Relaxed surfaces of HfTaC2 (R-3m)

Miller indices refer to the conventional cell with roughly a = 3.2 Å, c = 15.8 Å. A slab's termination, or an adsorbate's site, needn't be the most stable one. Unless it was free, the lattice is the bulk crystal's, which may come from another functional.

A (10-14) slab with C added as an adsorbate (C17Hf8Ta8), relaxed in r2SCAN with the first 16 atoms held:
33
Lattice="6.4172 0 0 0 6.4336 0 0 0 21.8732" pbc="T T F"
C 0 3.306 6.247
C 3.209 3.306 6.247
Hf 1.604 1.631 6.336
Hf 4.813 1.631 6.336
C 0 6.407 6.273
C 3.209 6.407 6.273
Ta 1.604 4.858 6.437
Ta 4.813 4.858 6.437
C 1.604 1.595 8.523
C 4.813 1.595 8.523
C 1.604 4.876 8.486
C 4.813 4.876 8.486
Ta 0 0.05 8.601
Ta 3.209 0.05 8.601
Hf 0 3.206 8.592
Hf 3.209 3.206 8.592
Ta 4.813 1.604 10.745
C 0.004 0.036 10.835
C 3.205 0.036 10.835
Ta 1.604 1.604 10.806
Hf 1.604 4.829 10.809
Hf 4.813 4.843 10.771
C 3.218 3.192 10.877
C 6.408 3.192 10.877
Hf 3.239 0.043 13.01
Hf 6.386 0.043 13.01
Ta 3.292 3.196 12.995
Ta 6.334 3.196 12.995
C 1.604 1.587 13.06
C 4.813 1.656 13.14
C 1.604 4.799 13.123
C 4.813 4.759 13.12
C 1.604 3.912 14.193

A (10-14) slab with C added as an adsorbate (C17Hf8Ta8), relaxed in r2SCAN with the first 16 atoms held:
33
Lattice="6.4172 0 0 0 6.4336 0 0 0 21.8732" pbc="T T F"
C 0 3.306 6.247
C 3.209 3.306 6.247
Hf 1.604 1.631 6.336
Hf 4.813 1.631 6.336
C 0 6.407 6.273
C 3.209 6.407 6.273
Ta 1.604 4.858 6.437
Ta 4.813 4.858 6.437
C 1.604 1.595 8.523
C 4.813 1.595 8.523
C 1.604 4.876 8.486
C 4.813 4.876 8.486
Ta 0 0.05 8.601
Ta 3.209 0.05 8.601
Hf 0 3.206 8.592
Hf 3.209 3.206 8.592
Ta 4.813 1.577 10.738
C 3.217 0.038 10.838
C 6.409 0.038 10.838
Ta 1.604 1.623 10.84
Hf 4.813 4.847 10.791
Hf 1.604 4.872 10.77
C 3.215 3.202 10.877
C 6.411 3.202 10.877
C 1.604 1.639 12.878
Ta 3.243 3.236 12.975
Ta 6.383 3.236 12.975
C 4.813 1.677 13.124
C 1.604 4.763 13.138
C 4.813 4.768 13.127
Hf 3.227 6.418 13.067
Hf 6.398 6.418 13.067
C 1.603 1.711 14.217

A (10-14) slab with F added as an adsorbate (C16FHf8Ta8), relaxed in r2SCAN with the first 16 atoms held:
33
Lattice="6.4172 0 0 0 6.4336 0 0 0 21.8732" pbc="T T F"
C 0 3.306 6.247
C 3.209 3.306 6.247
Hf 1.604 1.631 6.336
Hf 4.813 1.631 6.336
C 0 6.407 6.273
C 3.209 6.407 6.273
Ta 1.604 4.858 6.437
Ta 4.813 4.858 6.437
C 1.604 1.595 8.523
C 4.813 1.595 8.523
C 1.604 4.876 8.486
C 4.813 4.876 8.486
Ta 0 0.05 8.601
Ta 3.209 0.05 8.601
Hf 0 3.206 8.592
Hf 3.209 3.206 8.592
Ta 1.588 1.572 10.789
Ta 4.829 1.572 10.789
Hf 1.59 4.873 10.8
Hf 4.827 4.873 10.8
C 0 0.048 10.855
C 3.209 0.038 10.853
C 0 3.189 10.885
C 3.209 3.189 10.878
Ta 0 3.195 12.944
Ta 3.209 3.212 12.929
Hf 3.209 0.002 13.049
C 1.61 1.664 13.085
C 4.807 1.664 13.085
C 1.616 4.738 13.122
C 4.801 4.738 13.122
Hf 0 6.418 13.376
F 0 0.008 15.294

A (10-14) slab with F added as an adsorbate (C16FHf8Ta8), relaxed in r2SCAN with the first 16 atoms held:
33
Lattice="6.4172 0 0 0 6.4336 0 0 0 21.8732" pbc="T T F"
C 0 3.306 6.247
C 3.209 3.306 6.247
Hf 1.604 1.631 6.336
Hf 4.813 1.631 6.336
C 0 6.407 6.273
C 3.209 6.407 6.273
Ta 1.604 4.858 6.437
Ta 4.813 4.858 6.437
C 1.604 1.595 8.523
C 4.813 1.595 8.523
C 1.604 4.876 8.486
C 4.813 4.876 8.486
Ta 0 0.05 8.601
Ta 3.209 0.05 8.601
Hf 0 3.206 8.592
Hf 3.209 3.206 8.592
C 3.209 0.046 10.836
Ta 1.58 1.614 10.791
Ta 4.838 1.614 10.791
Hf 1.585 4.838 10.797
Hf 4.832 4.838 10.798
C 0 0.044 10.854
C 0 3.183 10.891
C 3.209 3.195 10.889
Ta 3.209 3.217 12.948
Hf 0 0.018 13.047
Hf 3.209 0.007 13.022
C 1.618 1.66 13.084
C 4.799 1.66 13.084
C 1.619 4.781 13.121
C 4.798 4.782 13.121
Ta 0 3.229 13.215
F 0 3.193 15.12
